Relaxed structures from a DFT study of an extra Cl atom in amorphous MoN

They can include metastable forms, forms that only their symmetry keeps from distorting, and reference structures, such as a clean host or a free molecule. Many lattices were held, and may come from another functional. Learned potentials proposed many of the starting structures, and made any amorphous part.

A cell of the glass after its guest was taken out (56 Mo and 56 N atoms), relaxed in r2SCAN:
112
Lattice="10.7448 -0.1602 0.0032 -0.1584 11.0033 0.1257 0.0035 0.1262 10.7966" pbc="T T T"
N 1.921 3.925 0.075
N 4.276 9.067 0.133
Mo 5.843 5.509 0.43
Mo 0.036 8.635 0.369
N 2.061 0.098 0.627
N 10.276 2.481 0.701
N 5.621 3.578 0.684
Mo 8.037 7.129 0.661
N 7.72 2.044 0.763
N 7.833 5.123 0.818
N 2.012 8.359 0.768
Mo 8.603 10.027 0.89
N 4.887 0.141 1.04
Mo 3.655 3.717 1.143
Mo 0.243 0.814 1.222
N 4.103 5.989 1.244
Mo 6.041 9.46 1.397
Mo 5.784 1.804 1.577
N 0.927 5.772 1.731
Mo 0.799 3.781 1.761
N 6.298 7.451 1.806
Mo 3.241 9.672 1.789
N 9.293 8.378 1.9
Mo 2.81 1.254 2.297
N 9.203 0.102 2.361
Mo 8.944 2.329 2.426
Mo 2.642 6.366 2.515
Mo 10.347 6.809 2.66
Mo 8.102 5.063 2.795
N 1.077 0.208 2.995
N 4.245 2.577 2.985
N 6.989 1.73 3.195
Mo 5.428 6.211 3.21
N 3.189 8.228 3.186
Mo 7.736 7.782 3.346
Mo 10.298 9.568 3.384
Mo 7.233 10.716 3.515
N 3.47 10.784 3.67
Mo 0.462 2.021 3.836
N 1.106 3.904 3.826
Mo 3.058 3.969 3.792
N 6.481 4.674 3.946
Mo 5.23 0.956 4.144
N 3.574 5.909 4.315
Mo 4.686 9.249 4.296
Mo 10.059 4.462 4.373
N 9.369 2.356 4.538
N 0.278 6.379 4.512
N 6.133 7.56 4.625
N 8.574 9.251 4.562
Mo 7.47 3.08 4.736
Mo 1.944 7.565 4.793
Mo 1.936 0.175 4.905
N 0.911 9.335 5
N 6.272 10.442 5.262
Mo 7.291 5.95 5.43
Mo 10.087 7.813 5.37
N 5.7 2.394 5.511
N 0.922 1.731 5.849
N 2.994 3.512 5.841
N 3.54 0.849 5.941
N 3.717 8.3 5.96
Mo 3.646 5.33 6.227
N 10.404 4.43 6.445
Mo 9.689 1.386 6.501
N 5.524 5.759 6.481
Mo 7.722 9.599 6.602
Mo 6.808 0.979 6.682
N 8.016 2.663 6.676
N 0.942 7.461 6.786
Mo 5.637 7.84 6.787
Mo 4.137 10.134 6.773
Mo 1.258 3.503 6.925
Mo 4.438 2.432 6.965
N 8.127 5.431 7.106
N 9.399 8.55 7.203
Mo 0.593 9.554 7.241
N 8.456 0.223 7.674
Mo 2.268 0.798 7.665
Mo 2.849 7.351 7.741
N 5.893 9.907 7.699
N 0.202 0.52 7.84
Mo 0.496 5.809 7.904
N 2.584 9.652 7.906
Mo 9.078 3.761 7.985
Mo 8.281 7.063 8.096
N 4.325 4.092 8.16
N 5.885 1.495 8.468
Mo 5.235 5.897 8.538
N 1.797 2.687 8.618
N 4.667 7.835 8.793
Mo 9.431 9.939 9.007
Mo 2.654 4.726 9.107
Mo 10.692 1.775 9.224
N 7.454 3.497 9.222
N 3.438 0.687 9.308
N 9.74 5.359 9.276
Mo 6.648 8.736 9.252
N 0.538 9.215 9.291
Mo 5.487 3.176 9.544
N 1.773 6.615 9.482
Mo 7.849 1.513 9.603
N 6.837 6.694 9.692
Mo 5.212 0.063 9.862
N 8.668 8.322 9.86
Mo 2.366 9.885 9.992
N 9.59 0.481 10.266
Mo 3.455 7.362 10.341
Mo 2.417 2.048 10.505
N 6.98 10.436 10.462
Mo 8.852 3.742 10.728
Mo 0.207 6.247 10.708

A cell of the glass after its guest was taken out (56 Mo and 56 N atoms), relaxed in r2SCAN:
112
Lattice="10.7448 -0.1602 0.0032 -0.1584 11.0033 0.1257 0.0035 0.1262 10.7966" pbc="T T T"
N 1.925 3.938 0.131
N 4.211 9.156 0.12
Mo 5.958 5.638 0.341
Mo -0.073 8.56 0.412
N 1.966 0.078 0.658
N 7.694 2.051 0.843
N 1.929 8.217 0.812
N 10.208 2.508 0.891
N 5.672 3.738 0.931
N 7.902 5.39 0.859
Mo 8.543 9.965 0.929
N 4.703 0.234 1.207
Mo 3.669 3.739 1.239
N 4.171 5.936 1.244
Mo 0.163 0.829 1.267
Mo 5.892 9.551 1.456
Mo 5.777 1.851 1.626
N 6.112 7.605 1.846
Mo 3.158 9.7 1.801
Mo 0.818 3.758 1.893
N 0.93 5.753 1.966
N 9.295 8.409 2.04
Mo 2.643 6.752 2.199
Mo 2.735 1.29 2.323
N 9.136 0.115 2.419
Mo 8.907 2.386 2.509
Mo 8.021 5.005 2.766
Mo 10.294 6.768 2.803
N 1.003 0.219 3.051
N 4.173 2.585 3.063
Mo 5.388 6.197 3.127
Mo 7.593 7.901 3.192
N 6.953 1.783 3.297
N 3.009 8.409 3.264
Mo 10.21 9.575 3.506
Mo 7.21 10.753 3.602
N 3.417 10.859 3.711
Mo 3.036 4.034 3.87
N 6.434 4.652 3.925
Mo 0.453 1.97 3.969
N 1.093 3.86 3.97
N 3.459 5.977 4.043
Mo 5.191 1.009 4.185
N 8.769 6.383 4.168
Mo 4.648 9.32 4.323
Mo 10.028 4.5 4.451
N 9.369 2.443 4.586
N 0.435 6.313 4.597
N 6.029 7.579 4.566
N 8.422 9.244 4.602
Mo 7.454 3.093 4.84
Mo 1.95 7.586 4.814
Mo 1.923 0.122 4.935
N 0.842 9.299 5.119
Mo 10.095 7.657 5.441
N 6.178 10.507 5.365
Mo 7.163 6.041 5.483
N 5.707 2.372 5.623
N 3.52 0.867 5.929
N 3.281 3.601 5.882
N 3.669 8.289 5.911
N 0.972 1.755 5.951
Mo 3.486 5.614 6.06
Mo 9.657 1.155 6.343
N 5.4 5.642 6.375
N 10.45 4.316 6.534
Mo 7.742 9.621 6.63
N 8.085 2.543 6.722
Mo 5.569 7.793 6.742
Mo 6.755 0.95 6.793
N 0.896 7.418 6.849
Mo 4.156 10.174 6.757
Mo 1.527 3.587 6.894
Mo 4.464 2.317 7.094
N 9.345 8.483 7.291
Mo 0.558 9.492 7.283
Mo 2.23 0.766 7.62
N 8.432 0.216 7.734
Mo 8.047 7.002 7.697
N 5.944 9.772 7.693
N 0.171 0.4 7.795
Mo 2.846 7.461 7.802
Mo 0.599 5.738 7.909
N 2.594 9.644 7.942
Mo 9.272 3.501 8.021
N 4.466 3.882 8.333
Mo 5.241 5.779 8.418
N 5.979 1.53 8.643
N 1.741 2.639 8.611
N 4.719 7.763 8.763
Mo 9.323 9.904 9.006
Mo 10.644 1.638 9.126
Mo 2.749 4.628 9.119
N 7.623 3.528 9.189
N 3.378 0.635 9.31
Mo 6.585 8.655 9.3
N 9.936 5.076 9.38
N 6.923 6.553 9.375
N 0.477 9.189 9.363
N 1.967 6.53 9.456
Mo 7.809 1.516 9.729
Mo 5.721 3.318 9.773
Mo 2.285 9.89 10.023
Mo 5.156 0.265 10.062
N 8.602 8.496 10.215
N 9.567 0.453 10.341
Mo 8.937 6.551 10.373
Mo 3.575 7.356 10.377
Mo 2.363 2.034 10.536
N 6.838 10.379 10.509
Mo 8.851 3.801 10.821
Mo 0.552 6.034 10.83

A cell of the glass with one added Cl atom (1 Cl, 56 Mo and 56 N atoms), relaxed in r2SCAN:
113
Lattice="10.7086 -0.1 0.0716 -0.1026 10.9408 0.0457 0.0728 0.0452 10.838" pbc="T T T"
N 0.309 8.349 0.038
Mo 5.556 8.126 0.105
Mo -0.024 10.493 0.11
N 1.833 2.508 0.431
Mo 10.384 4.873 0.486
Mo 2.975 4.185 0.565
N 1.974 10.638 0.711
N 6.597 1.455 0.764
Mo 8.105 2.836 0.769
Mo 1.931 6.849 0.874
Mo 8.081 -0.053 1.034
Mo 10.617 2.082 1.016
N 3.635 8.13 1.081
N 6.204 6.567 1.547
N 8.468 4.742 1.563
N 6.174 9.626 1.58
N 3.967 2.689 1.654
Mo 7.639 8.163 1.697
Mo 2.44 1.266 1.971
N 0.441 3.996 1.965
N 3.249 5.654 2.016
N 0.415 6.457 2.106
Mo 10.303 8.163 2.056
N 8.881 1.597 2.205
Mo 2.643 9.35 2.433
N 4.017 0.016 2.631
Mo 5.571 1.731 2.558
N 8.737 9.737 2.64
N 0.627 9.722 2.736
N 6.299 3.526 2.829
Mo 4.62 6.929 2.777
Mo 6.945 5.266 2.996
N 8.686 6.993 2.974
Mo 10.248 0.279 3.107
Mo 9.741 5.13 3.111
Mo 3.962 4.025 3.294
Mo 2.156 6.654 3.647
Mo 5.307 9.764 3.632
N 6.758 0.45 3.69
N 1.394 1.124 3.663
Mo 0.988 3.187 3.659
Mo 7.862 2.251 3.943
N 9.615 3.356 4.139
N 4.424 2.085 4.322
N 2.215 4.642 4.374
N 6.566 8.317 4.372
Mo 3.168 0.343 4.609
Mo 0.975 9.096 4.625
Mo 7.96 9.966 4.594
N 4.046 6.661 4.682
N 9.194 0.785 4.897
N 7.1 5.52 4.987
N 9.788 5.927 5.005
Mo 8.213 7.366 5.069
Mo 3.493 8.483 5.14
N 9.654 8.803 5.138
Mo 5.811 0.77 5.492
Mo 3.182 3.11 5.503
Mo 5.212 5.309 5.548
Mo 0.398 0.957 5.601
Mo 8.654 4.285 5.593
N 1.45 7.362 5.645
Mo 0.771 5.409 5.671
N 1.168 2.761 5.765
Cl 6.553 3.079 5.927
N 1.575 10.407 6.022
Mo 6.013 8.944 6.296
N 3.964 1.225 6.558
Mo 8.464 0.453 6.852
N 3.917 4.375 6.964
N 8.401 6.872 7.016
N 4.021 9.167 6.983
N 5.446 6.788 7.063
Mo 9.008 8.97 7.088
Mo 2.001 8.6 7.342
N 6.203 10.773 7.273
N 10.225 1.389 7.498
Mo 0.323 3.487 7.458
N 8.977 3.762 7.521
N 0.405 5.588 7.683
N -0.007 8.687 8.037
Mo 0.423 10.708 8.018
Mo 4.323 0.006 8.2
Mo 3.908 2.482 8.223
Mo 2.277 4.858 8.341
Mo 5.472 5.107 8.336
Mo 9.068 5.61 8.32
N 2.627 6.851 8.328
Mo 7.057 7.437 8.391
N 1.862 2.679 8.467
N 5.814 3.058 8.49
Mo 4.361 7.803 8.49
N 7.826 1.274 8.614
N 2.288 10.325 8.67
Mo 7.652 3.278 9.046
Mo 7.047 10.243 9.048
Mo 0.739 7.035 9.273
Mo 9.663 1.362 9.49
N 3.967 4.369 9.656
N 5.664 6.554 9.697
Mo 2.196 1.19 9.79
N 4.379 9.42 9.78
N 4.285 1.228 9.906
N 9.76 3.299 10.225
N 9.393 6.327 10.199
N 8.788 10.447 10.161
N 1.528 5.251 10.307
Mo 8.994 8.391 10.404
Mo 2.469 9.06 10.392
Mo 5.119 3.026 10.638
N 6.77 4.104 10.739
Mo 7.405 6.045 10.748
Mo 5.517 10.829 10.855

A cell of the glass after its guest was taken out (56 Mo and 56 N atoms), relaxed in r2SCAN:
112
Lattice="10.7086 -0.1 0.0716 -0.1026 10.9408 0.0457 0.0728 0.0452 10.838" pbc="T T T"
Mo 5.49 8.11 0.114
Mo 0.025 10.531 0.125
N 1.828 2.483 0.415
Mo 3 4.121 0.506
Mo 10.381 4.875 0.466
Mo 8.071 2.804 0.724
N 2.035 10.666 0.671
N 6.556 1.406 0.889
Mo 1.898 6.834 0.889
Mo 8.091 -0.059 1.07
Mo 10.571 2.115 1.05
N 3.619 8.147 1.103
N 6.152 6.531 1.527
N 8.426 4.683 1.563
N 6.165 9.626 1.595
N 3.972 2.706 1.725
Mo 7.591 8.14 1.704
Mo 2.444 1.26 1.977
N 0.404 3.996 1.975
N 3.229 5.633 1.972
Mo 10.244 8.167 2.038
N 0.378 6.472 2.118
N 8.875 1.607 2.22
Mo 2.645 9.378 2.439
N 4.02 0.057 2.687
Mo 5.601 1.802 2.743
N 0.615 9.723 2.701
N 8.718 9.709 2.664
Mo 4.57 6.928 2.755
N 6.262 3.596 2.891
Mo 6.923 5.314 3.011
N 8.617 6.967 2.985
Mo 10.238 0.275 3.125
Mo 9.709 5.112 3.097
Mo 3.947 4.111 3.296
N 1.376 1.117 3.661
Mo 0.954 3.177 3.668
Mo 2.131 6.683 3.661
Mo 5.316 9.802 3.696
N 6.739 0.469 3.798
Mo 7.879 2.23 3.996
N 9.588 3.362 4.157
N 2.172 4.661 4.364
N 6.547 8.324 4.43
N 4.5 2.177 4.467
Mo 3.143 0.407 4.629
Mo 0.946 9.105 4.614
Mo 7.951 9.958 4.621
N 4.022 6.733 4.681
N 9.183 0.786 4.917
N 9.768 5.898 4.981
N 7.031 5.393 5.052
Mo 8.176 7.318 5.087
Mo 3.475 8.542 5.128
N 9.615 8.75 5.115
Mo 3.146 3.166 5.512
Mo 5.149 5.348 5.52
Mo 5.786 0.886 5.593
Mo 0.391 0.964 5.611
Mo 8.619 4.305 5.615
Mo 0.762 5.422 5.68
N 1.392 7.362 5.652
N 1.131 2.787 5.756
N 1.571 10.406 6.003
Mo 6.021 8.975 6.357
N 3.867 1.113 6.526
Mo 8.47 0.452 6.855
N 3.893 4.47 6.938
N 8.432 6.814 7.015
N 4.027 9.163 6.994
N 5.439 6.802 7.052
Mo 9.042 8.954 7.073
Mo 2.011 8.599 7.326
N 6.259 10.817 7.315
N 10.239 1.373 7.513
Mo 0.369 3.468 7.486
N 9.007 3.743 7.461
N 0.454 5.551 7.705
N 6.002 3.132 7.854
N 0.009 8.636 8.03
Mo 0.4 10.672 8.018
Mo 4.296 0.002 8.146
Mo 4.059 2.602 8.119
Mo 5.507 5.091 8.241
Mo 9.11 5.587 8.349
N 1.956 2.646 8.416
Mo 2.32 4.834 8.389
N 2.613 6.86 8.359
Mo 7.098 7.423 8.36
Mo 4.363 7.795 8.509
N 7.868 1.28 8.639
N 2.268 10.348 8.7
Mo 7.62 3.267 8.887
Mo 7.104 10.267 9.114
Mo 0.714 6.991 9.314
Mo 9.715 1.347 9.516
N 4.117 4.219 9.601
Mo 2.373 1.228 9.729
N 5.688 6.563 9.667
N 4.477 1.306 9.767
N 4.354 9.428 9.776
N 9.765 3.301 10.2
N 9.353 6.305 10.244
N 8.834 10.441 10.206
N 1.558 5.237 10.324
Mo 8.949 8.356 10.396
Mo 2.459 9.036 10.39
N 6.739 4.048 10.577
Mo 7.359 6.018 10.747
Mo 5.161 2.892 10.826
Mo 5.575 10.799 10.778
N 0.344 8.41 10.864

A cell of the glass after its guest was taken out (56 Mo and 56 N atoms), relaxed in r2SCAN:
112
Lattice="10.7086 -0.1 0.0716 -0.1026 10.9408 0.0457 0.0728 0.0452 10.838" pbc="T T T"
Mo 5.508 8.088 0.071
Mo 0.019 10.549 0.149
N 1.71 2.491 0.443
Mo 2.943 4.093 0.481
Mo 10.376 4.876 0.516
N 2.024 10.73 0.698
Mo 1.911 6.87 0.783
Mo 7.866 2.794 0.911
N 3.61 8.165 1.032
Mo 8 -0.052 1.108
N 6.353 1.326 1.089
Mo 10.452 2.125 1.116
N 8.456 4.787 1.492
N 6.193 6.525 1.468
N 6.133 9.576 1.613
Mo 7.62 8.131 1.663
N 3.969 2.752 1.782
N 3.197 5.665 1.886
Mo 2.452 1.319 1.998
N 0.397 3.982 1.995
N 0.398 6.458 2.018
Mo 10.287 8.169 2.024
N 8.805 1.536 2.312
Mo 2.663 9.383 2.411
N 4 0.076 2.739
N 6.613 3.373 2.709
Mo 4.596 6.888 2.695
N 0.626 9.729 2.69
N 8.698 9.699 2.672
Mo 6.933 5.241 2.913
N 8.683 6.988 2.95
Mo 5.374 1.784 3.051
Mo 9.728 5.135 3.106
Mo 10.235 0.258 3.165
Mo 3.889 4.18 3.292
Mo 2.105 6.657 3.579
N 1.379 1.057 3.712
Mo 0.91 3.083 3.669
Mo 5.328 9.813 3.726
Mo 7.833 2.237 4.013
N 6.676 0.507 4.09
N 9.557 3.365 4.123
N 2.105 4.632 4.268
N 6.575 8.316 4.403
N 3.994 6.586 4.59
Mo 0.998 9.084 4.59
Mo 8.009 9.894 4.643
Mo 3.106 0.337 4.666
N 5.075 3.104 4.828
N 7.088 5.354 4.915
N 9.177 0.742 4.971
N 9.78 5.885 4.986
Mo 8.212 7.313 5.06
Mo 3.527 8.439 5.06
N 9.686 8.721 5.114
Mo 5.175 5.178 5.408
Mo 3.1 3.233 5.515
Mo 0.369 0.906 5.642
Mo 8.621 4.282 5.618
N 1.419 7.314 5.627
Mo 0.774 5.372 5.658
Mo 5.683 1.178 5.779
N 1.1 2.714 5.769
N 1.532 10.365 6.063
Mo 6 8.943 6.311
N 3.737 1.285 6.42
Mo 8.509 0.472 6.911
N 3.867 4.505 6.943
N 3.993 9.129 6.924
N 5.49 6.761 7
N 8.417 6.798 6.986
Mo 9.018 8.936 7.073
N 6.304 10.774 7.248
Mo 1.998 8.549 7.262
Mo 0.37 3.416 7.48
N 9.011 3.702 7.485
N 10.286 1.321 7.593
N 0.438 5.525 7.689
N 6.049 3.145 7.838
Mo 4.395 0.018 7.994
N 0.016 8.666 8.006
Mo 4.075 2.626 8.085
Mo 5.523 5.069 8.207
Mo 0.449 10.659 8.151
Mo 2.312 4.803 8.34
Mo 9.097 5.562 8.313
N 2.645 6.8 8.279
Mo 7.075 7.423 8.324
N 1.959 2.653 8.488
Mo 4.355 7.767 8.46
N 7.83 1.292 8.672
N 2.341 10.495 8.668
Mo 7.601 3.319 9.005
Mo 7.131 10.243 9.13
Mo 0.786 7.059 9.21
Mo 9.648 1.345 9.559
N 4.119 4.205 9.562
N 5.681 6.55 9.627
N 4.568 1.27 9.659
N 4.391 9.416 9.671
Mo 2.492 1.308 9.845
N 9.44 6.323 10.171
N 9.565 3.258 10.337
N 1.516 5.236 10.283
N 8.812 10.455 10.272
Mo 8.978 8.365 10.397
Mo 2.466 9.149 10.352
N 6.641 4.059 10.684
Mo 7.412 5.976 10.674
Mo 5.102 2.848 10.849
N 0.38 8.438 10.825
Mo 5.527 10.752 10.775

A cell of the glass after its guest was taken out (56 Mo and 56 N atoms), relaxed in r2SCAN:
112
Lattice="10.7086 -0.1 0.0716 -0.1026 10.9408 0.0457 0.0728 0.0452 10.838" pbc="T T T"
Mo 5.529 8.099 0.143
N 0.25 8.349 0.12
Mo 0.071 10.477 0.054
N 1.832 2.494 0.453
Mo 3.026 4.116 0.546
Mo 10.364 4.863 0.525
N 2.034 10.584 0.65
Mo 8.039 2.75 0.771
N 6.538 1.35 0.869
Mo 10.596 2.058 0.984
Mo 1.883 6.755 0.964
N 3.645 8.059 1.092
Mo 8.005 10.842 1.084
N 6.197 6.517 1.537
N 8.454 4.626 1.648
N 6.183 9.586 1.603
N 3.977 2.648 1.664
Mo 7.627 8.118 1.712
Mo 2.442 1.215 1.978
N 0.361 3.94 2.018
N 3.228 5.582 2.024
Mo 10.285 8.151 2.111
N 8.93 1.531 2.173
N 0.34 6.415 2.151
Mo 2.676 9.327 2.436
N 4.027 0.007 2.671
Mo 5.593 1.758 2.656
N 8.732 9.688 2.662
Mo 4.595 6.854 2.753
N 0.67 9.684 2.756
N 6.227 3.57 2.886
Mo 6.93 5.28 3.021
N 8.645 6.951 3.041
Mo 10.282 0.229 3.088
Mo 9.703 5.082 3.205
Mo 3.978 4.008 3.305
N 1.401 1.113 3.666
Mo 0.981 3.179 3.702
Mo 2.163 6.623 3.699
Mo 5.312 9.729 3.675
N 6.712 0.421 3.78
Mo 7.898 2.143 3.898
N 9.582 3.32 4.186
N 4.494 2.16 4.405
N 2.175 4.644 4.44
N 6.571 8.328 4.475
Mo 3.191 0.392 4.638
Mo 7.982 9.953 4.607
N 4.068 6.664 4.678
Mo 1.035 9.087 4.65
N 9.22 0.758 4.848
N 7.093 5.456 5.053
N 9.73 5.817 5.123
Mo 8.187 7.343 5.119
Mo 3.583 8.483 5.149
N 9.671 8.755 5.12
Mo 3.187 3.134 5.522
Mo 5.217 5.301 5.543
Mo 0.4 0.971 5.623
Mo 5.929 1.01 5.582
Mo 8.426 4.051 5.631
Mo 0.758 5.493 5.712
N 1.456 7.361 5.729
N 7.066 2.622 5.786
N 1.188 2.743 5.807
N 1.599 10.453 6.034
Mo 6.086 9.075 6.399
N 3.999 1.176 6.558
Mo 8.457 0.392 6.858
N 4.012 4.361 6.945
N 5.482 6.802 7.026
N 4.094 9.235 6.953
N 8.41 6.939 7.068
Mo 9.12 8.99 7.066
N 6.439 0.033 7.336
Mo 2.059 8.708 7.275
N 10.14 1.4 7.501
Mo 0.372 3.517 7.473
N 9.033 3.83 7.558
N 0.463 5.586 7.743
Mo 0.413 10.745 8.039
N 0.039 8.701 8.095
Mo 4.249 0.009 8.198
Mo 4.023 2.562 8.21
Mo 5.492 5.133 8.29
Mo 9.1 5.672 8.336
N 5.984 2.967 8.377
Mo 7.068 7.539 8.414
Mo 4.344 7.778 8.392
N 1.932 2.791 8.508
Mo 2.329 4.856 8.465
N 2.508 7.167 8.704
N 2.262 10.3 8.748
Mo 7.678 3.392 9.038
Mo 7.102 10.23 9.109
Mo 0.64 6.957 9.425
Mo 9.534 1.318 9.462
N 4.092 4.288 9.643
N 5.658 6.58 9.648
Mo 2.227 1.238 9.772
N 4.372 9.343 9.751
N 4.327 1.199 9.866
N 8.82 10.423 10.162
N 9.686 3.243 10.258
N 1.53 5.175 10.335
N 9.322 6.279 10.268
Mo 8.983 8.367 10.432
Mo 2.475 8.887 10.371
Mo 5.167 2.914 10.701
Mo 7.361 5.996 10.726
N 6.754 4.074 10.792
Mo 5.541 10.75 10.805
